Relaxed structures: amorphous SiO2/HfO2 with an oxide layer of 75% La and 25% Ta

Each slab has the added oxide between SiO2 below and HfO2 above. Learned potentials melted, quenched and relaxed it. DFT then relaxed only its middle, for up to 12 steps.

A slab (Hf24La6O110Si24Ta2), relaxed in r2SCAN:
166
Lattice="10.5 0 0 0 10.5 0 0 0 29" pbc="T T F"
O 4.05 3.231 5.009
O 6.595 4.036 5.081
O 1.349 4.02 5.261
O 7.47 6.649 5.272
O 6.12 1.372 5.418
O 5.039 7.69 5.427
O 3.249 5.728 5.492
Si 5.555 2.891 5.593
O 6.96 9.418 5.628
Si 2.902 4.169 5.741
O 9.084 4.483 5.68
Si 7.578 5.099 5.846
Si 6.583 7.89 5.908
O 8.576 0.774 6.1
Si 0.034 3.964 6.246
Si 3.808 7.034 6.256
Si 7.029 0.372 6.354
O 2.605 8.134 6.365
O 0.008 2.388 6.633
O 0.534 10.145 6.598
Si 9.966 0.881 6.91
O 5.448 2.96 7.2
O 2.979 3.756 7.333
Si 1.488 8.949 7.251
O 0.316 5.029 7.437
O 6.995 5.216 7.381
O 6.71 7.757 7.532
O 4.504 6.445 7.63
O 0.514 7.755 7.807
O 6.599 0.377 7.979
Si 6.077 6.374 8.099
Si 4.164 3.02 8.157
O 2.411 9.719 8.337
O 9.461 0.794 8.44
Si 0.559 6.25 8.448
O 3.743 1.508 8.565
Si 2.648 0.556 9.218
O 1.354 1.52 9.185
O 1.966 6.205 9.24
Si 6.887 0.003 9.548
O 4.416 3.864 9.513
O 9.805 6.075 9.486
O 5.931 6.074 9.665
Si 10.42 1.039 9.752
O 7.897 9.178 9.789
O 3.823 8.106 9.924
O 5.489 9.999 10.188
O 7.221 1.296 10.419
Si 2.744 7.017 10.387
Si 4.943 5.054 10.473
O 0.342 10.177 10.536
O 3.093 0.049 10.707
O 9.921 2.163 10.746
Si 4.229 9.351 10.91
Si 9.376 5.745 11.01
O 3.659 5.882 11.153
Si 8.125 8.38 11.189
O 8.008 6.696 11.289
O 1.752 7.923 11.346
O 8.639 4.3 11.432
O 5.801 4.381 11.626
Si 0.593 9.036 11.643
O 9.654 8.366 11.689
O 0.148 5.847 11.947
Si 9.421 2.936 12.069
La 6.084 1.918 12.297
O 7.259 9.146 12.28
O 4.421 8.916 12.433
O 8.343 2.016 12.863
O 0.103 3.328 13.062
Hf 7.063 5.332 13.065
O 0.767 9.641 13.155
O 5.907 6.903 13.29
O 2.421 4.83 13.894
Hf 0.349 5.197 13.866
La 3.557 6.9 13.872
O 6.396 3.733 13.954
O 8.814 5.237 14.037
Ta 6.197 8.823 13.957
O 5.835 0.202 14.08
La 9.046 0.147 14.317
O 0.949 7.221 14.322
Si 1.187 8.807 14.569
O 7.791 8.822 14.839
O 2.742 9.008 14.821
O 5.136 8.249 15.493
O 9.329 1.773 15.732
O 2.768 2.07 15.698
Hf 2.768 4.041 15.72
O 0.308 9.571 15.698
La 7.829 3.55 15.777
O 6.942 6.143 15.77
O 0.781 4.523 15.891
O 4.067 5.599 15.925
La 4.091 0.067 16.136
O 5.691 2.054 16.512
Si 8.157 6.669 16.725
O 9.083 5.345 16.956
O 9.264 7.837 16.961
La 0.695 1.821 17.12
Hf 5.186 6.759 17.144
O 2.259 3.945 17.785
Hf 0.284 8.921 17.812
O 2.035 10.324 17.752
O 7.246 0.308 18.041
O 7.265 3.476 18.048
Hf 0.439 5.175 17.973
O 7.094 7.038 17.988
O 1.376 7.108 18.031
O 4.096 8.129 18.072
O 9.997 0.263 18.31
Ta 6.132 1.843 18.291
O 4.616 0.468 18.467
O 10.149 3.379 18.57
O 4.273 5.65 18.782
O 4.931 2.841 19.424
Hf 2.928 7.155 19.397
Hf 2.985 0.223 19.5
Hf 3.308 3.885 19.537
O 9.669 5.709 19.467
O 9.703 8.65 19.501
Hf 8.46 3.9 19.594
Hf 8.446 10.468 19.555
Hf 8.281 7.2 19.67
O 2.189 1.997 19.922
O 7.577 1.918 20.039
O 1.945 5.412 20.043
O 7.237 5.435 20.141
O 7.218 8.936 20.119
O 2.131 8.951 20.062
O 3.222 0.206 21.716
O 8.47 0.207 21.709
O 3.219 3.702 21.717
O 8.468 3.704 21.712
O 3.217 7.2 21.71
O 8.466 7.202 21.705
O 0.692 0.205 21.91
O 5.939 0.202 21.907
O 0.689 3.703 21.911
O 5.938 3.701 21.909
O 0.685 7.203 21.9
O 5.936 7.202 21.899
Hf 1.805 1.955 22.201
Hf 7.054 1.952 22.194
Hf 1.802 5.455 22.194
Hf 7.052 5.452 22.188
Hf 1.803 8.952 22.192
Hf 7.052 8.952 22.186
Hf 4.467 0.199 23.301
Hf 9.716 0.202 23.297
Hf 4.466 3.701 23.302
Hf 9.714 3.703 23.3
Hf 4.466 7.2 23.294
Hf 9.714 7.202 23.292
O 5.611 1.949 23.72
O 0.359 1.953 23.724
O 3.168 1.955 23.68
O 8.417 1.955 23.671
O 0.358 5.455 23.718
O 3.167 5.455 23.672
O 5.611 5.453 23.716
O 8.415 5.458 23.667
O 0.36 8.95 23.716
O 5.612 8.948 23.716
O 3.169 8.951 23.667
O 8.418 8.954 23.662

A slab (Hf24La6O110Si24Ta2), relaxed in r2SCAN:
166
Lattice="10.5 0 0 0 10.5 0 0 0 29" pbc="T T F"
O 5.556 5.339 5.016
O 2.915 6.08 5.043
O 4.749 7.971 5.137
O 3.831 10.454 5.056
O 6.627 9.704 5.159
O 1.243 9.675 5.29
Si 4.431 6.442 5.521
O 7.293 3.114 5.568
O 9.223 9.119 5.558
Si 5.069 9.499 5.595
O 1.045 4.351 5.677
O 0.517 7.113 5.675
Si 2.395 0.167 5.854
O 1.891 1.73 5.909
Si 1.555 5.878 5.932
O 9.864 2.401 5.98
Si 6.113 4.17 6.014
Si 0.204 8.68 6.067
Si 7.862 9.688 6.236
Si 0.844 2.901 6.413
Si 8.362 2.306 6.546
O 4.822 3.277 6.487
O 8.015 0.734 6.725
O 4.457 6.346 7.136
O 5.171 9.845 7.194
O 2.683 10.059 7.34
O 6.718 4.893 7.353
O 1.917 5.953 7.514
O 7.599 8.615 7.451
O 0.293 8.938 7.674
O 8.348 3.036 8.017
O 0.941 3.118 8.027
Si 4.509 2.993 8.066
Si 3.371 5.82 8.198
Si 4.021 10.445 8.176
O 3.85 1.557 8.265
Si 7.117 3.914 8.597
O 3.652 4.265 8.616
O 5.9 2.872 8.882
Si 7.695 8.438 9.052
Si 0.199 9.107 9.254
O 7.607 6.867 9.46
Si 1.006 3.535 9.623
O 3.319 6.675 9.568
O 9.106 9.012 9.65
O 3.966 9.93 9.685
O 0.916 7.776 9.805
O 1.279 5.128 9.874
O 6.565 9.248 9.875
O 0.53 10.486 9.952
O 7.273 4.473 10.095
O 10.019 3.313 10.249
Si 1.841 6.577 10.282
O 2.023 2.689 10.574
Si 7.636 5.938 10.79
Si 3.839 10.231 11.282
O 7.246 0.771 11.38
O 9.114 5.633 11.393
Si 6.683 9.739 11.439
O 3.927 1.321 11.639
O 4.157 3.913 11.62
La 9.638 0.223 11.714
Si 9.694 4.094 11.674
O 2.501 9.532 11.796
Si 3.061 2.741 11.852
O 2.086 6.877 11.862
O 6.628 6.271 11.983
O 5.16 9.585 12.005
La 6.369 2.826 12.066
O 7.826 9.016 12.322
O 8.675 3.124 12.442
O 0.602 4.337 12.385
Si 1.639 8.356 12.542
O 0.074 8.721 12.477
La 4.517 5.803 13.061
O 2.549 2.804 13.399
O 5.816 3.958 13.861
La 8.552 7.426 14.003
O 2.21 8.194 14.004
Hf 0.959 4.716 14.264
O 9.944 5.837 14.474
O 2.675 5.673 14.71
O 1.735 0.342 14.938
O 0.422 3.073 15.214
O 5.468 6.105 15.15
O 4.307 1.01 15.311
Hf 2.724 2.062 15.423
O 7.157 2.246 15.439
O 10.307 8.644 15.433
Ta 1.719 9.156 15.673
O 7.794 8.866 15.807
Hf 6.059 3.958 15.865
O 9.229 0.527 16.017
Hf 9.148 2.518 16.048
O 3.92 3.741 16.017
La 6.13 0.265 16.335
Hf 3.795 6.257 16.291
O 3.261 8.16 16.356
Si 9.217 9.447 16.399
O 8.073 4.31 16.563
O 1.245 9.644 17.376
O 2.235 2.257 17.491
O 5.31 5.196 17.561
O 5.421 2.433 17.718
O 9.843 2.721 17.856
O 2.826 5.551 17.894
O 0.104 5.716 17.871
O 9.335 9.132 17.98
O 5.415 9.31 18.01
Hf 3.62 3.676 18.161
Hf 8.988 4.722 18.391
O 7.415 0.839 18.636
O 7.76 6.37 18.828
Hf 0.855 2.284 19.232
O 2.369 7.821 19.301
La 7.398 8.826 19.277
Hf 3.883 9.226 19.321
Hf 0.727 9.261 19.285
O 2.433 0.021 19.425
Ta 6.304 2.072 19.391
O 7.347 3.76 19.367
Hf 6.058 5.576 19.401
Hf 1.35 5.92 19.359
O 2.162 3.834 19.559
O 10.353 0.541 19.869
O 5.068 0.581 19.937
O 4.876 3.858 19.867
O 10.21 4.015 19.915
O 5.172 7.404 19.87
O 10.38 7.464 19.935
O 1.045 2.2 21.517
O 6.295 2.2 21.515
O 1.046 5.701 21.52
O 6.296 5.702 21.517
O 1.049 9.195 21.522
O 6.296 9.198 21.518
O 3.768 2.208 21.711
O 9.017 2.199 21.71
O 3.767 5.711 21.713
O 9.018 5.703 21.713
O 3.768 9.206 21.713
O 9.02 9.2 21.713
Hf 4.883 0.456 21.999
Hf 10.134 0.451 22
Hf 4.883 3.959 21.999
Hf 10.133 3.952 22
Hf 4.886 7.457 22.002
Hf 10.137 7.452 22.005
Hf 2.298 2.207 23.101
Hf 7.545 2.2 23.1
Hf 2.297 5.707 23.105
Hf 7.548 5.701 23.102
Hf 2.3 9.205 23.106
Hf 7.549 9.2 23.102
O 1.002 0.457 23.475
O 3.444 0.458 23.524
O 6.25 0.455 23.474
O 8.693 0.45 23.524
O 8.693 3.949 23.523
O 1.002 3.957 23.475
O 3.444 3.958 23.526
O 6.252 3.955 23.474
O 1.006 7.451 23.481
O 3.449 7.459 23.532
O 6.256 7.452 23.476
O 8.698 7.452 23.53

A slab (Hf24La6O110Si24Ta2), relaxed in r2SCAN:
166
Lattice="10.5 0 0 0 10.5 0 0 0 30" pbc="T T F"
O 7.792 6.409 5.466
O 9.318 0.576 5.579
O 6.5 4.325 5.619
O 5.131 6.697 5.574
O 0.735 9.336 5.603
O 4.4 3.028 5.656
O 9.634 3.344 5.75
O 1.735 3.892 5.841
O 7.236 1.981 5.904
O 2.828 7.731 5.863
Si 6.416 5.857 6.04
O 10.344 5.91 5.957
Si 8.843 1.992 6.239
Si 5.953 2.95 6.221
O 9.013 8.357 6.219
Si 9.833 9.723 6.316
Si 0.259 4.372 6.36
Si 9.035 6.769 6.421
Si 2.049 9.017 6.461
Si 3.193 3.701 6.569
O 2.794 10.474 6.568
Si 3.943 6.858 6.676
O 3.531 5.275 7.05
O 3.059 2.506 7.691
O 6.294 5.914 7.67
O 9.304 1.963 7.808
O 5.747 2.725 7.81
Si 2.815 0.906 7.921
O 4.352 7.884 7.913
O 1.593 8.544 7.943
O 9.842 10.011 7.916
O 0.318 4.396 7.987
O 8.743 6.346 7.994
Si 10.226 0.905 8.642
O 1.346 0.961 8.612
O 3.918 0.04 8.806
Si 7.461 5.685 8.772
O 7.516 4.09 9.089
Si 4.233 8.954 9.15
Si 6.273 3.072 9.293
Si 1.573 7.95 9.442
Si 0.584 4.925 9.502
O 1.403 6.336 9.453
O 5.647 8.953 9.881
O 9.766 1.078 10.147
O 6.85 1.787 10.075
O 3.013 8.374 10.082
O 5.099 3.693 10.249
O 0.368 8.682 10.204
O 1.414 3.778 10.308
O 7.481 6.308 10.264
O 9.767 5.136 10.421
O 8.216 9.184 10.462
Si 6.706 9.092 11.089
Si 9.613 8.801 11.202
Si 8.71 5.98 11.322
Si 9.831 1.076 11.743
Si 6.894 1.496 11.667
Si 1.606 3.225 11.831
Si 4.683 3.502 11.833
O 3.19 2.818 11.942
O 9.409 7.345 11.864
O 6.411 10.488 11.893
O 6.582 7.902 12.117
O 0.62 1.95 12.191
O 9.938 10.031 12.233
O 8.413 1.73 12.258
O 5.848 2.486 12.444
O 4.672 4.874 12.668
O 8.253 5.213 12.673
O 1.192 4.32 12.938
O 1.173 7.738 13.519
La 6.257 6.46 13.643
La 2.723 5.922 13.879
O 4.275 7.582 13.954
La 9.693 4.33 14.438
O 6.746 9.289 14.601
Ta 0.541 7.956 15.194
La 4 9.349 15.215
O 0.3 9.91 15.187
O 9.096 2.171 15.28
O 0.764 5.91 15.496
O 4.244 1.518 15.569
O 9.039 7.8 15.57
La 6.717 1.83 15.945
O 1.548 2.381 15.892
O 6.175 3.969 16.016
O 3.697 5.303 15.987
Hf 10.434 1.031 16.138
O 2.149 8.13 16.115
Ta 7.448 8.655 16.12
O 6.217 7.068 16.176
O 8.865 4.959 16.439
Si 2.965 1.772 16.502
O 5.714 9.834 16.837
O 8.457 10.307 16.814
O 2.489 0.261 16.962
Hf 5.412 5.431 17.021
La 1.931 4.849 17.413
O 3.273 2.693 17.852
O 7.566 2.686 18.09
O 0.049 0.763 18.155
Hf 8.665 4.423 18.231
O 0.027 3.542 18.318
O 7.408 8.352 18.312
O 3.589 8.45 18.424
O 0.193 8.748 18.512
O 6.845 5.519 18.686
O 4.142 5.587 18.684
Hf 5.415 9.5 18.728
Hf 1.991 9.868 18.694
Hf 8.924 9.959 18.804
O 6.91 0.2 19.309
O 4.122 0.36 19.288
O 1.679 6.186 19.36
O 9.215 6.082 19.463
Hf 0.183 2.185 19.819
Hf 3.503 7.036 19.83
Hf 7.389 7.048 19.829
Hf 3.539 2.189 19.871
O 1.809 0.873 19.965
Hf 7.28 2.045 19.963
Hf 0.199 7.338 19.95
O 9.094 0.877 20.184
O 5.485 8.008 20.249
O 5.418 2.916 20.347
O 1.925 3.329 20.409
O 8.857 3.365 20.392
O 1.96 8.518 20.431
O 8.897 8.499 20.413
O 0.181 2.021 22.049
O 3.678 2.022 22.048
O 7.179 2.022 22.05
O 0.181 7.272 22.04
O 3.681 7.273 22.04
O 7.182 7.273 22.042
O 0.181 4.548 22.238
O 3.678 4.547 22.235
O 7.179 4.549 22.238
O 0.18 9.799 22.238
O 3.686 9.8 22.237
O 7.184 9.802 22.235
Hf 1.929 3.43 22.53
Hf 5.428 3.433 22.528
Hf 8.929 3.433 22.529
Hf 1.933 8.684 22.521
Hf 5.434 8.684 22.521
Hf 8.931 8.684 22.524
Hf 0.181 0.767 23.632
Hf 3.683 0.768 23.631
Hf 7.183 0.768 23.632
Hf 0.182 6.02 23.626
Hf 3.68 6.02 23.624
Hf 7.181 6.021 23.626
O 1.929 2.061 24.006
O 5.426 2.065 24.004
O 8.933 2.063 24.004
O 5.428 4.875 24.05
O 1.929 7.313 23.993
O 5.431 7.316 23.995
O 8.934 7.314 23.998
O 1.931 4.871 24.055
O 8.93 4.873 24.053
O 1.934 10.118 24.051
O 5.436 10.121 24.053
O 8.929 10.119 24.056

A slab (Hf24La6O110Si24Ta2), relaxed in r2SCAN:
166
Lattice="10.5 0 0 0 10.5 0 0 0 30" pbc="T T F"
O 3.676 7.601 5.44
O 3.082 10.198 5.574
O 2.122 2.226 5.736
O 2.661 4.949 5.73
O 5.307 5.463 5.655
O 0.123 4.007 5.932
O 5.762 9.239 5.947
Si 3.829 6.07 6.037
Si 4.127 9.036 6.119
O 0.396 0.261 6.165
O 7.866 4.524 6.189
O 7.292 7.121 6.18
O 8.358 9.813 6.244
Si 1.979 0.696 6.312
O 8.884 2.026 6.29
Si 1.704 3.715 6.293
Si 6.698 5.622 6.536
Si 9.169 3.607 6.614
Si 7.172 8.71 6.613
Si 9.377 0.523 6.742
O 3.804 6.419 7.62
O 4.008 9.13 7.736
O 2.336 0.606 7.907
O 1.901 3.538 7.896
O 6.119 5.39 8.088
O 9.402 3.874 8.199
O 7.287 8.563 8.246
O 9.405 0.626 8.369
O 8.967 6.445 8.483
Si 3.455 10.267 8.731
Si 4.685 5.792 8.811
Si 9.754 5.168 9.104
O 0.86 5.498 9.156
Si 8.414 7.812 9.157
O 4.608 0.813 9.254
Si 1.995 4.319 9.28
O 3.562 4.754 9.473
O 9.679 8.83 9.453
Si 9.823 10.433 9.746
O 5.071 6.828 9.969
O 2.868 9.381 9.988
O 0.754 0.625 10.087
O 1.396 3.326 10.439
O 7.703 7.548 10.549
O 9.198 4.933 10.602
Si 4.631 1.242 10.906
O 8.873 0.272 11.031
Si 1.487 1.784 10.975
O 3.045 1.533 11.158
O 5.317 2.709 11.226
O 1.325 7.523 11.38
Si 2.446 8.633 11.381
Si 4.83 6.726 11.55
O 5.175 0.132 11.932
O 4.518 5.215 11.977
O 3.798 7.868 12.009
O 7.025 4.491 12.073
Si 8.572 4.905 12.095
Si 7.635 7.612 12.124
Si 5.504 3.899 12.337
O 0.765 1.539 12.418
O 6.093 7.262 12.432
O 2.314 9.819 12.53
Si 8.857 10.457 12.618
O 8.677 6.505 12.679
O 7.882 9.081 12.785
O 9.556 4.161 13.074
La 1.095 5.812 13.132
O 10.28 9.751 13.16
Si 1.169 0.164 13.286
O 8.473 1.036 13.686
O 1.742 3.879 13.845
La 5.215 9.298 13.841
O 5.204 3.619 13.87
O 2.063 7.675 14.254
O 1.482 0.769 14.715
La 10.113 2.646 14.738
O 6.919 7.566 14.935
La 9.115 8.263 15.075
La 3.219 2.814 15.156
O 5.578 0.663 15.253
O 10.172 6.057 15.343
O 3.516 5.903 15.76
La 5.897 5.616 15.941
Ta 2.672 7.539 15.979
O 4.192 8.64 16.188
O 8.073 2.14 16.413
O 1.087 3.162 16.43
O 7.979 9.79 16.506
Ta 6.816 0.785 16.583
O 4.774 3.633 16.603
O 0.949 8.316 16.624
O 8.295 4.724 16.712
Si 9.521 5.781 16.784
O 8.982 7.252 17.33
O 10.428 5.226 18.034
O 6.234 2.03 18.112
O 2.913 2.164 18.194
O 2.844 7.416 18.165
O 6.23 7.47 18.154
O 6.176 10.061 18.171
Hf 7.93 3.291 18.297
O 9.793 2.521 18.44
Hf 1.192 3.377 18.364
O 2.839 4.71 18.404
O 6.265 4.71 18.379
O 2.818 9.95 18.356
Hf 4.507 8.648 18.51
Hf 7.947 8.72 18.456
O 9.81 9.834 18.483
Hf 4.493 3.448 18.566
Hf 1.133 8.82 18.552
Hf 2.834 0.857 19.822
Hf 9.835 0.917 19.821
Hf 2.771 6.065 19.821
Hf 6.307 6.105 19.806
O 0.907 7.259 19.816
Hf 6.252 0.794 19.887
O 7.971 1.89 19.934
Hf 9.825 5.957 19.902
O 8.165 7.195 19.864
O 1.113 1.947 19.957
O 4.536 7.22 19.995
O 4.596 1.969 20.097
O 8.192 4.625 20.107
O 7.879 9.843 20.22
O 4.599 9.876 20.236
O 1.022 4.703 20.3
O 4.567 4.732 20.297
O 1.1 9.991 20.315
O 2.81 0.564 21.934
O 6.31 0.567 21.929
O 9.801 0.566 21.931
O 2.812 5.816 21.939
O 6.315 5.819 21.941
O 9.804 5.817 21.942
O 2.815 3.287 22.128
O 6.312 3.29 22.133
O 9.81 3.29 22.13
O 2.814 8.537 22.13
O 6.316 8.537 22.133
O 9.812 8.537 22.13
Hf 1.063 4.404 22.419
Hf 4.564 4.403 22.421
Hf 8.061 4.407 22.424
Hf 1.062 9.652 22.416
Hf 4.566 9.651 22.414
Hf 8.063 9.653 22.414
Hf 2.813 1.814 23.517
Hf 6.311 1.813 23.517
Hf 9.809 1.816 23.516
Hf 2.814 7.067 23.522
Hf 6.315 7.066 23.527
Hf 9.812 7.067 23.526
O 1.055 0.519 23.887
O 4.565 0.517 23.887
O 8.058 0.52 23.888
O 1.064 2.96 23.94
O 4.56 2.959 23.947
O 8.061 2.962 23.947
O 1.064 5.77 23.894
O 4.563 5.769 23.896
O 8.06 5.77 23.904
O 1.063 8.213 23.945
O 4.564 8.211 23.945
O 8.066 8.215 23.949

A slab (Hf24La6O110Si24Ta2), relaxed in r2SCAN:
166
Lattice="10.5 0 0 0 10.5 0 0 0 30" pbc="T T F"
O 2.317 4.683 5.46
O 10.159 4.002 5.622
O 4.77 3.497 5.653
O 4.715 6.122 5.73
O 7.372 3.883 6.012
Si 3.841 4.795 6.052
O 1.594 2.268 6.233
Si 1.159 3.825 6.248
O 6.919 7.622 6.264
O 6.469 1.469 6.485
Si 6.066 3.047 6.536
O 2.811 0.039 6.606
Si 8.874 3.632 6.573
O 8.157 9.908 6.606
Si 5.41 7.195 6.74
O 4.389 8.449 6.808
O 8.982 2.022 6.867
O 9.612 7.793 7.02
Si 8.081 8.376 7.148
Si 7.846 0.887 7.163
Si 2.26 1.358 7.382
Si 3.17 9.232 7.499
O 3.602 4.779 7.651
O 1.856 8.238 7.666
O 1.033 4.197 7.835
O 8.996 4.578 7.896
O 5.712 3.369 8.108
Si 0.318 7.854 8.141
O 3.384 2.216 8.194
O 5.585 6.609 8.255
O 1.217 0.791 8.485
Si 4.162 3.597 8.593
O 7.768 0.681 8.748
Si 10.361 4.846 8.749
O 7.567 8.204 8.707
O 0.245 6.421 8.915
O 3.718 9.927 8.875
O 10.392 9.069 9.117
Si 6.455 7.297 9.448
Si 0.406 0.03 9.673
O 3.973 3.976 10.144
O 10.436 4.117 10.155
O 5.504 8.334 10.249
Si 8.075 1.106 10.251
Si 4.154 9.239 10.308
O 7.193 6.218 10.393
O 9.515 0.405 10.481
O 8.285 2.679 10.508
O 2.979 8.26 10.85
O 1.315 0.273 11
O 6.977 0.485 11.239
Si 9.462 3.492 11.284
O 4.404 10.47 11.313
Si 3.885 3.319 11.627
O 5.214 2.397 11.766
O 2.522 2.466 11.773
Si 7.826 6.078 11.912
Si 5.58 0.835 12.001
O 8.8 4.756 12.036
Si 1.276 1.501 12.148
O 10.418 2.482 12.149
O 8.572 7.437 12.338
Si 2.85 7.775 12.423
O 2.415 6.23 12.526
O 3.983 4.313 12.885
O 6.586 5.863 12.925
La 10.003 9.172 12.901
O 1.653 8.572 13.144
O 4.172 8.212 13.246
O 7.666 2.375 13.411
O 1.323 0.728 13.531
O 5.682 0.529 13.566
O 7.985 9.767 13.973
Ta 2.621 5.219 14.181
La 6.325 7.925 14.189
La 6.068 4.066 14.309
O 0.911 4.5 14.402
Ta 7.499 0.992 14.533
La 2.887 9.816 14.876
O 2.997 6.599 15.304
O 10.335 8.991 15.331
Hf 10.038 3.334 15.351
O 3.591 3.995 15.374
O 9.173 1.389 15.476
O 8.259 4.293 15.458
O 8.12 7.488 15.623
O 6.041 5.874 15.684
O 1.115 2.006 15.929
O 5.219 9.635 15.918
O 6.401 1.613 16.002
Si 9.313 8.241 16.37
O 3.892 1.314 16.524
Hf 0.102 0.274 16.686
Si 5.329 0.541 16.715
Hf 2.711 2.843 16.822
Hf 7.774 5.611 16.942
O 1.853 9.992 16.896
O 10.344 3.944 17.142
O 9.766 6.875 17.214
La 4.499 6.123 17.405
O 9.062 9.465 17.41
O 6.396 4.345 17.976
O 6.819 7.064 17.987
O 3.377 4.279 18.163
O 5.665 0.492 18.279
O 1.678 2.574 18.541
O 10.373 0.973 18.578
Hf 10.175 3.276 19.034
O 8.735 5.054 18.964
O 1.429 7.453 19.056
Hf 10.1 6.683 19.164
O 4.621 7.701 19.181
O 8.463 2.495 19.66
Hf 7.036 3.957 19.807
O 8.693 7.936 19.82
Hf 1.684 0.751 19.891
O 0.647 4.944 19.903
Hf 6.597 7.582 19.854
O 3.26 9.899 20.018
La 8.785 10.443 19.986
Hf 4.898 0.655 20.088
Hf 2.551 3.988 20.054
O 3.376 2.019 20.244
Hf 2.936 7.74 20.214
O 3.261 5.785 20.447
O 5.941 2.381 20.557
O 6.245 5.755 20.562
O 6.15 9.508 20.582
O 0.506 9.717 20.585
O 0.692 2.386 20.683
O 2.065 0.62 22.211
O 7.317 0.613 22.219
O 2.063 4.122 22.216
O 7.314 4.119 22.219
O 2.059 7.629 22.213
O 7.311 7.618 22.218
O 4.791 0.62 22.412
O 10.04 0.621 22.406
O 4.791 4.12 22.413
O 10.038 4.122 22.407
O 4.786 7.62 22.41
O 10.035 7.622 22.407
Hf 0.656 2.371 22.697
Hf 5.906 2.369 22.705
Hf 0.652 5.874 22.698
Hf 5.903 5.872 22.703
Hf 0.655 9.372 22.695
Hf 5.904 9.37 22.703
Hf 3.319 0.619 23.797
Hf 8.573 0.617 23.799
Hf 3.319 4.119 23.8
Hf 8.571 4.119 23.8
Hf 3.316 7.621 23.798
Hf 8.569 7.62 23.799
O 2.027 2.372 24.168
O 4.467 2.369 24.226
O 7.28 2.372 24.174
O 9.72 2.369 24.22
O 2.023 5.875 24.169
O 4.464 5.871 24.226
O 7.277 5.872 24.173
O 9.717 5.871 24.223
O 2.026 9.376 24.169
O 4.467 9.368 24.225
O 7.277 9.369 24.176
O 9.719 9.37 24.222
